Relaxed structures from a DFT study of the aqueous cleavage of the Si-O bond of Si(OH)2F-OSi(OH)3 (a cluster model of SiO2) by HF with HCl; 3 further explicit waters, its parts already together

They can include metastable forms and fragments. Learned potentials proposed many of the starting structures.

The reactants' complex (1 Cl, 2 F, 13 H, 9 O and 2 Si atoms, singlet), relaxed in B3LYP-D4 in a continuum of water:
27
pbc="F F F"
O 1.476 2.345 0.819
Si 0.395 1.677 1.819
O -1.104 1.911 1.169
O 0.359 2.406 3.271
O 0.692 0.084 1.973
Si 0.487 -1.465 1.57
O -1.049 -1.948 1.52
O 1.243 -1.797 0.161
F 1.17 -2.316 2.744
F -2.323 -1.5 -0.728
Cl 2.953 0.408 -1.039
O 0.294 0.384 -2.632
O -0.296 -2.08 -1.992
O -1.811 0.871 -1.147
H 1.99 1.758 0.206
H -1.883 1.858 1.747
H 1.117 2.33 3.871
H -1.599 -1.784 0.708
H 0.349 -2.152 -1.225
H -2.093 -0.11 -0.943
H 1.892 -1.126 -0.197
H 1.181 0.503 -2.201
H 0.367 0.744 -3.531
H -1.217 -1.918 -1.53
H -0.059 -1.189 -2.412
H -1.546 1.301 -0.275
H -0.985 0.805 -1.726

The products' complex (1 Cl, 2 F, 13 H, 9 O and 2 Si atoms, singlet), relaxed in B3LYP-D4 in a continuum of water:
27
pbc="F F F"
O -2.606 -0.298 -2.719
Si -1.698 -0.034 -1.39
O -2.505 0.864 -0.313
O -0.397 0.835 -1.901
O -1.209 -1.476 -0.775
Si 2.339 -1.282 -0.299
O 1.362 -2.134 -1.244
O 1.695 -0.79 1.097
F 3.646 -2.164 -0.045
F 2.905 0.022 -1.03
Cl -1.759 1.147 2.681
O 0.743 2.859 -0.498
O 1.027 1.716 1.695
O -0.658 -1.63 1.858
H -3.347 -0.921 -2.67
H -2.236 0.949 0.635
H 0.154 0.5 -2.626
H 0.384 -1.972 -1.178
H 1.38 0.801 1.488
H -0.815 -2.391 2.439
H 0.847 -1.209 1.448
H 1.598 3.09 -0.897
H 0.93 2.226 0.764
H -1.153 -1.6 0.209
H 0.096 1.573 2.06
H -1.073 -0.844 2.293
H 0.35 2.163 -1.082

An intermediate (1 Cl, 2 F, 13 H, 9 O and 2 Si atoms, singlet), relaxed in B3LYP-D4 in a continuum of water:
27
pbc="F F F"
O 2.236 1.056 0.68
Si 0.789 1.441 1.326
O 0.043 2.6 0.39
O 1.031 1.966 2.85
O -0.289 0.25 1.329
Si -0.461 -1.383 1.589
O -1.383 -1.943 2.856
O 0.251 -2.403 0.429
F 0.974 -1.472 2.531
F -1.886 -1.39 0.619
Cl 2.124 0.522 -2.434
O -0.586 1.785 -2.001
O 0.205 -1.787 -2.022
O -1.981 -0.359 -1.812
H 2.28 0.875 -0.288
H 0.45 3.48 0.332
H 1.75 2.588 3.035
H -0.875 -2.099 3.664
H 0.245 -2.073 -1.018
H -2.126 -0.661 -0.882
H 1.145 -2.694 0.668
H 0.314 1.413 -2.271
H -0.443 2.165 -1.069
H -0.68 -1.31 -2.12
H 0.91 -1.081 -2.166
H -2.819 -0.464 -2.291
H -1.218 0.979 -1.922

An intermediate (1 Cl, 2 F, 13 H, 9 O and 2 Si atoms, singlet), relaxed in B3LYP-D4 in a continuum of water:
27
pbc="F F F"
O 0.897 -3.067 0.397
Si -0.016 -1.723 0.373
O -0.262 -1.092 1.867
O -1.424 -2.164 -0.276
O 0.678 -0.54 -0.594
Si 2.081 0.644 -0.189
O 2.338 -0.328 1.124
O 0.932 1.852 -0.24
F 3.332 1.699 0.167
F 2.736 0.229 -1.617
Cl -3.103 -0.065 -1.82
O -2.117 0.905 2.247
O -1.649 1.875 -0.028
O -0.202 -0.228 -2.905
H 1.779 -3.025 0.796
H 0.545 -0.753 2.293
H -2.022 -1.509 -0.715
H 3.05 -0.062 1.724
H -1.852 1.52 0.937
H 0.322 -0.442 -1.587
H 1.269 2.751 -0.098
H -1.483 0.149 2.248
H -1.845 1.48 2.98
H -0.643 1.822 -0.167
H -2.108 1.249 -0.671
H -0.054 -1.003 -3.471
H -1.181 -0.173 -2.777
